Relaxed structures: Fm-3m PbF2(110) on F-43m InAs(110)

3 cells of PbF2(110) on 3 of InAs(110), with [1-1-2] along [1-1-2]; the film is strained by +3.3% and +3.3% in the plane and −3.5% along its normal. The learned potential PET-MAD placed the film on the substrate, for up to three pairs of terminations. DFT then relaxed up to 6 Å on each side of the interface, with the rest of the substrate held and the rest of the film rigid, and the same atoms of each slab alone.

The interface (33 As, 54 F, 33 In and 27 Pb atoms), relaxed in r2SCAN+rVV10:
147
Lattice="4.3047 6.0877 0 -8.6093 6.0877 0 0 0 53.76" pbc="T T F"
As -2.147 1.722 6.89
As -6.452 7.81 6.89
As -2.147 7.81 6.89
In 0.003 0.433 7.623
In -4.302 6.521 7.623
In 0.003 6.521 7.623
In -2.143 3.034 9.202
In -6.447 9.122 9.202
In -2.143 9.122 9.202
As -4.296 4.554 9.324
As 0.009 4.554 9.324
As -4.296 10.642 9.324
As -2.148 1.553 11.417
As -6.453 7.641 11.417
As -2.148 7.641 11.417
In 0.003 0.021 11.476
In -4.301 6.109 11.476
In 0.003 6.109 11.476
In -2.152 3.044 13.593
In 2.152 3.044 13.593
As -4.305 4.566 13.593
As 0 4.566 13.593
In -2.152 9.132 13.593
As -4.305 10.653 13.593
In 0 0 15.746
As -2.152 1.522 15.746
In -4.305 6.088 15.746
In 0 6.088 15.746
As -6.457 7.61 15.746
As -2.152 7.61 15.746
In -2.152 3.044 17.898
In 2.152 3.044 17.898
As -4.305 4.566 17.898
As 0 4.566 17.898
In -2.152 9.132 17.898
As -4.305 10.653 17.898
In 0 0 20.05
As -2.152 1.522 20.05
In -4.305 6.088 20.05
In 0 6.088 20.05
As -6.457 7.61 20.05
As -2.152 7.61 20.05
In -2.152 3.044 22.203
In 2.152 3.044 22.203
As -4.305 4.566 22.203
As 0 4.566 22.203
In -2.152 9.132 22.203
As -4.305 10.653 22.203
In -0.011 0.01 24.347
In -4.279 6.109 24.321
In -0.024 6.102 24.327
As -6.453 7.61 24.344
As -2.168 1.532 24.385
As -2.15 7.666 24.405
As -0.055 4.516 26.433
In 2.145 3.065 26.479
As -4.269 4.561 26.453
As -4.311 10.677 26.514
In -2.175 2.948 26.64
In -2.148 9.174 26.609
In -0.119 6.271 28.347
In -4.22 6.374 28.316
In 0.006 0.234 28.488
As -6.441 7.823 28.732
As -2.217 1.583 28.91
As -2.147 7.861 28.9
F -0.459 4.908 29.999
F -4.14 5.091 30.078
F -4.232 11.359 30.368
Pb 1.812 4.297 30.848
Pb 0.055 8.775 31.071
Pb -5.982 6.21 31.363
F 0.611 6.487 31.991
F -6.089 8.514 32.087
Pb -1.548 5.459 32.311
F 0.174 3.775 32.519
F -5.37 4.253 32.506
Pb -0.902 1.216 32.85
F -1.594 7.808 32.775
F -2.715 3.013 32.936
F 2.892 4.929 32.901
F -4.193 6.798 32.874
Pb -3.684 9.252 32.862
F -7.548 5.863 33.156
F -0.813 5.564 34.568
F 0.406 1.926 34.702
Pb 1.35 4.233 34.744
Pb -5.683 6.184 34.848
F 2.124 6.859 34.75
Pb -0.045 8.457 34.763
F -5.002 8.836 34.771
F -2.295 9.753 34.824
F -3.924 4.66 35.146
Pb -0.751 1.233 36.813
F -2.874 2.767 36.811
F -0.066 3.76 36.812
F 2.865 4.796 36.811
Pb -2.186 5.291 36.813
F -7.241 5.789 36.812
F -4.309 6.825 36.811
F -1.501 7.818 36.812
Pb -3.621 9.35 36.813
F 0.713 1.752 38.821
Pb 1.401 4.277 38.824
F -3.653 4.774 38.822
F -0.722 5.811 38.821
Pb -5.774 6.306 38.824
F 2.086 6.804 38.822
Pb -0.034 8.335 38.824
F -5.088 8.833 38.822
F -2.157 9.869 38.821
Pb -0.751 1.233 40.834
F -2.874 2.767 40.831
F -0.066 3.76 40.832
F 2.865 4.796 40.831
Pb -2.186 5.291 40.834
F -7.241 5.789 40.832
F -4.309 6.825 40.831
F -1.501 7.818 40.832
Pb -3.621 9.35 40.834
F 0.732 1.757 42.834
Pb 1.394 4.286 42.814
F -3.667 4.764 42.836
F -0.703 5.815 42.834
Pb -5.78 6.315 42.814
F 2.072 6.793 42.836
Pb -0.041 8.345 42.814
F -5.102 8.823 42.836
F -2.137 9.873 42.834
Pb -0.748 1.212 44.998
F -2.95 2.727 44.955
F 0.014 3.773 44.951
F 2.79 4.756 44.955
Pb -2.183 5.27 44.998
F -7.16 5.802 44.951
F -4.385 6.785 44.955
F -1.421 7.831 44.951
Pb -3.618 9.329 44.998
F 0.784 1.83 46.736
F -3.761 4.79 46.736
F -0.651 5.888 46.736
F 1.979 6.819 46.736
F -5.196 8.848 46.736
F -2.086 9.947 46.736
Pb 1.454 4.118 46.787
Pb -5.721 6.147 46.787
Pb 0.019 8.177 46.787

The strained slab of Fm-3m PbF2(110) alone (54 F and 27 Pb atoms), relaxed in r2SCAN+rVV10:
81
Lattice="4.3047 6.0877 0 -8.6093 6.0877 0 0 0 30.24" pbc="T T F"
F 0.787 1.841 7.249
Pb 1.44 4.141 7.179
F -3.768 4.797 7.244
F -0.663 5.898 7.242
Pb -5.729 6.169 7.191
F 1.977 6.83 7.226
Pb 0.006 8.204 7.193
F -5.195 8.86 7.232
F -2.089 9.957 7.243
Pb -0.752 1.232 8.969
F -2.943 2.74 9.004
F 0.007 3.786 8.99
F 2.787 4.766 8.992
Pb -2.192 5.29 8.974
F -7.167 5.817 9.009
F -4.381 6.801 9.001
F -1.439 7.846 9.002
Pb -3.627 9.354 8.977
F 0.736 1.766 11.126
Pb 1.389 4.304 11.141
F -3.671 4.77 11.115
F -0.705 5.828 11.127
Pb -5.777 6.326 11.149
F 2.063 6.81 11.118
Pb -0.042 8.359 11.143
F -5.117 8.836 11.133
F -2.134 9.877 11.12
Pb -0.757 1.248 13.111
F -2.88 2.782 13.108
F -0.072 3.775 13.109
F 2.86 4.811 13.108
Pb -2.192 5.307 13.111
F -7.246 5.804 13.109
F -4.315 6.84 13.108
F -1.507 7.834 13.109
Pb -3.627 9.365 13.111
F 0.707 1.767 15.118
Pb 1.395 4.292 15.121
F -3.659 4.79 15.119
F -0.728 5.826 15.118
Pb -5.779 6.321 15.121
F 2.08 6.819 15.119
Pb -0.04 8.351 15.121
F -5.094 8.848 15.119
F -2.162 9.884 15.118
Pb -0.757 1.248 17.131
F -2.88 2.782 17.129
F -0.072 3.775 17.13
F 2.86 4.811 17.129
Pb -2.192 5.307 17.131
F -7.246 5.804 17.13
F -4.315 6.84 17.129
F -1.507 7.834 17.13
Pb -3.627 9.365 17.131
F 0.727 1.772 19.132
Pb 1.388 4.301 19.112
F -3.673 4.779 19.133
F -0.708 5.83 19.132
Pb -5.786 6.331 19.112
F 2.067 6.809 19.133
Pb -0.047 8.36 19.112
F -5.108 8.838 19.133
F -2.143 9.889 19.132
F 0.008 3.788 21.248
F -7.166 5.817 21.248
F -1.427 7.846 21.248
Pb -0.754 1.227 21.295
F -2.956 2.742 21.252
F 2.784 4.771 21.252
Pb -2.189 5.286 21.295
F -4.391 6.801 21.252
Pb -3.624 9.344 21.295
F 0.778 1.845 23.033
F -3.766 4.805 23.034
F -0.656 5.904 23.033
F 1.973 6.834 23.034
F -5.201 8.863 23.034
F -2.091 9.962 23.033
Pb 1.448 4.133 23.085
Pb -5.726 6.163 23.085
Pb 0.013 8.192 23.085
